Relaxed structures: CoCrP2

One point defect at a time was put into CoCrP2: Co-on-P antisite (next to 2 Co, 4 Cr and 2 P); Co vacancy; O interstitial. The perfect cell has 32 atoms. Its lattice was held, and the atoms relaxed.

CoCrP2 (Pmc21), spin-polarized, relaxed in PBEsol:
{"group": "Pmc2_1", "cell": {"a": 3.096, "b": 5.747, "c": 5.163}, "sites": [["Co", "2b", 0.5, 0.4471, 0.0053], ["Cr", "2a", 0, 0.0498, 0.9997], ["P", "2a", 0, 0.3263, 0.3161], ["P", "2b", 0.5, 0.1879, 0.6902]]}

A neutral Co-on-P antisite (next to 2 Co, 4 Cr and 2 P) in CoCrP2 (Pmc21), 32-atom cell, spin-polarized, relaxed in PBEsol:
32
Lattice="0 5.7473 5.1626 0 -5.7473 5.1626 6.191 0 5.1626" pbc="T T T"
P 0.007 -3.878 3.529
P 0.035 1.854 3.479
P 1.548 -1.054 4.126
Co 1.548 -3.148 5.049
Co 1.548 2.57 5.145
Cr 0.038 -5.449 5.2
Cr 3.098 0.287 5.162
P 0.016 -1.893 6.12
P 3.08 -1.893 6.12
P 0.004 3.856 6.1
P 3.092 3.856 6.1
P 1.548 1.069 6.763
P 4.645 1.095 6.765
Co 1.548 -4.67 6.902
Co 4.664 -2.568 7.715
Co 1.548 -2.514 7.749
Cr 6.124 -0.31 7.733
Co 1.548 3.185 7.681
Co 4.623 3.179 7.715
Cr 3.162 5.438 7.733
Cr 3.112 -0.289 7.753
P 3.061 -3.893 8.642
P 3.088 1.869 8.692
P 4.627 -1.087 9.368
P 1.548 -1.044 9.35
P 4.659 4.661 9.368
Co 4.643 -3.184 10.292
Cr 6.189 0.287 10.325
Co 4.643 2.563 10.292
Cr 3.057 0.299 10.363
P 4.641 1.095 11.927
Cr 6.174 -0.289 12.915

A neutral Co-on-P antisite (next to 2 Co, 4 Cr and 2 P) in CoCrP2 (Pmc21), 32-atom cell, spin-polarized, relaxed in r2SCAN (doubtful):
32
Lattice="0 5.8069 5.2056 0 -5.8069 5.2056 6.3045 0 5.2056" pbc="T T T"
P 0.062 1.888 3.503
P 0.002 -3.886 3.57
P 1.576 -1.073 4.135
Co 1.576 -3.128 5.11
Cr 3.159 0.287 5.204
Co 1.576 2.627 5.192
P 0.022 -1.938 6.204
P 3.13 -1.938 6.204
P 3.155 3.879 6.164
P 1.576 1.097 6.801
P 4.757 1.104 6.798
Co 1.576 -4.698 6.942
Co 4.714 -2.647 7.788
Co 1.576 -2.499 7.816
Cr 3.17 -0.27 7.805
Cr 6.221 -0.348 7.83
Co 1.576 3.177 7.757
Co 4.742 3.16 7.788
Cr 3.236 5.459 7.83
P 3.09 -3.919 8.709
P 3.151 1.92 8.776
P 1.576 -1.051 9.447
P 4.713 -1.12 9.412
P 4.744 4.687 9.412
Cr 6.264 -5.521 10.418
Co 4.746 -3.171 10.389
Cr 3.193 0.285 10.418
Cr 6.298 0.287 10.41
Co 4.711 2.636 10.389
P 6.302 3.879 11.37
P 4.7 1.104 12.003
Cr 6.287 -0.27 13.011

A neutral Co vacancy in CoCrP2 (Pmc21), 32-atom cell, spin-polarized, relaxed in PBEsol:
31
Lattice="0 5.7473 5.1626 0 -5.7473 5.1626 6.191 0 5.1626" pbc="T T T"
P 0.031 1.866 3.542
P 1.548 -1.069 4.184
Co 1.548 -3.181 5.132
Cr 0 0.291 5.17
Cr 3.096 0.291 5.17
P 3.102 -1.876 6.098
P 0.016 3.854 6.154
P 3.079 3.854 6.154
P 1.548 1.146 6.712
P 1.548 -4.686 6.76
P 4.645 1.089 6.774
Co 1.548 -2.579 7.74
Co 4.604 -2.564 7.72
Cr 0.021 -0.278 7.738
Cr 3.075 -0.278 7.738
Cr 6.181 -0.3 7.742
Co 1.548 3.186 7.672
Co 4.683 3.183 7.72
Cr 3.105 5.447 7.742
P 3.065 -3.881 8.705
P 6.178 -3.865 8.696
P 3.109 1.882 8.696
P 1.548 -1.089 9.321
P 4.647 -1.077 9.337
P 4.64 4.67 9.337
Cr 6.189 -5.478 10.325
Co 4.593 -3.178 10.3
Cr 3.097 0.269 10.325
Co 4.693 2.569 10.3
P 6.184 -1.876 11.26
P 4.641 1.089 11.937

A neutral Co vacancy in CoCrP2 (Pmc21), 32-atom cell, spin-polarized, relaxed in r2SCAN (doubtful):
31
Lattice="0 5.8069 5.2056 0 -5.8069 5.2056 6.3045 0 5.2056" pbc="T T T"
P 0.01 1.916 3.561
P 1.576 -1.095 4.188
Co 1.576 -3.193 5.181
Cr 0.021 0.28 5.206
Cr 3.131 0.28 5.206
P 3.157 -1.92 6.165
P 0.004 3.882 6.236
P 3.149 3.882 6.236
P 1.576 -4.736 6.809
P 1.576 1.147 6.77
P 4.718 1.113 6.817
Co 1.576 3.192 7.71
Co 1.576 -2.639 7.83
Co 4.702 -2.611 7.785
Cr 0.015 -0.269 7.808
Cr 3.137 -0.269 7.808
Cr 6.268 -0.285 7.805
Co 4.755 3.196 7.785
Cr 3.188 5.521 7.805
P 3.143 -3.891 8.767
P 6.292 -3.885 8.784
P 3.165 1.922 8.784
P 1.576 -1.084 9.366
P 4.732 -1.094 9.401
P 4.725 4.713 9.401
Cr 6.29 -5.552 10.416
Co 4.676 -3.187 10.391
Cr 3.167 0.255 10.416
Co 4.781 2.62 10.391
P 6.3 -1.92 11.37
P 4.739 1.113 12.022

A neutral O interstitial in CoCrP2 (Pmc21), 32-atom cell, spin-polarized, relaxed in PBEsol:
33
Lattice="0 5.7473 5.1626 0 -5.7473 5.1626 6.191 0 5.1626" pbc="T T T"
P 1.549 -1.042 4.115
Co 1.788 -3.31 4.987
Cr 0.007 -5.424 5.182
Cr 3.05 0.272 5.184
Co 1.559 2.578 5.161
P 3.144 -1.859 6.1
P 3 3.927 6.11
O 0.685 -2.604 6.243
P 4.618 1.121 6.736
P 1.633 -4.748 6.751
P 1.497 1.079 6.778
Co 4.647 -2.542 7.706
Cr 3.085 -0.28 7.714
Cr 6.162 -0.231 7.711
Co 1.53 3.214 7.684
Co 4.516 3.218 7.745
Cr 3.151 5.462 7.768
Co 1.629 -2.582 7.85
P 3.11 1.816 8.609
P 3.096 -3.899 8.695
P 6.169 1.941 8.698
P 6.189 -3.82 8.754
P 4.617 -1.036 9.264
P 1.545 -1.03 9.356
P 4.637 4.688 9.396
Co 4.449 -3.158 10.266
Cr 3.136 0.285 10.323
Cr 6.17 0.32 10.292
Co 4.626 2.573 10.293
P 5.686 -1.602 11.284
P 6.184 3.891 11.269
P 4.639 1.132 11.947
Cr 6.125 -0.224 12.967

A neutral O interstitial in CoCrP2 (Pmc21), 32-atom cell, spin-polarized, relaxed in r2SCAN (doubtful):
33
Lattice="0 5.8069 5.2056 0 -5.8069 5.2056 6.3045 0 5.2056" pbc="T T T"
Cr 0.021 -0.231 2.571
P 0.003 -3.829 3.63
P 1.584 -1.068 4.129
Co 1.764 -3.285 5.004
Cr 3.08 0.264 5.225
Co 1.538 2.623 5.221
P 3.227 -1.924 6.153
P 0 3.918 6.179
P 3.041 3.919 6.17
O 0.746 -2.491 6.322
P 1.67 -4.751 6.775
P 1.508 1.083 6.827
P 4.69 1.106 6.784
Co 1.563 3.233 7.736
Co 4.735 -2.583 7.777
Cr 3.104 -0.293 7.787
Co 4.602 3.219 7.815
Cr 3.198 5.527 7.823
Co 1.697 -2.709 7.926
P 3.156 1.863 8.721
P 3.181 -3.926 8.799
P 6.291 1.974 8.775
P 4.726 -1.057 9.324
P 1.568 -1.067 9.43
P 4.711 4.728 9.462
Cr 6.299 -5.476 10.415
Co 4.536 -3.173 10.379
Cr 3.224 0.279 10.396
Cr 6.282 0.302 10.375
Co 4.776 2.626 10.378
P 5.759 -1.661 11.375
P 4.714 1.161 12.019
Cr 6.182 -0.196 13.063
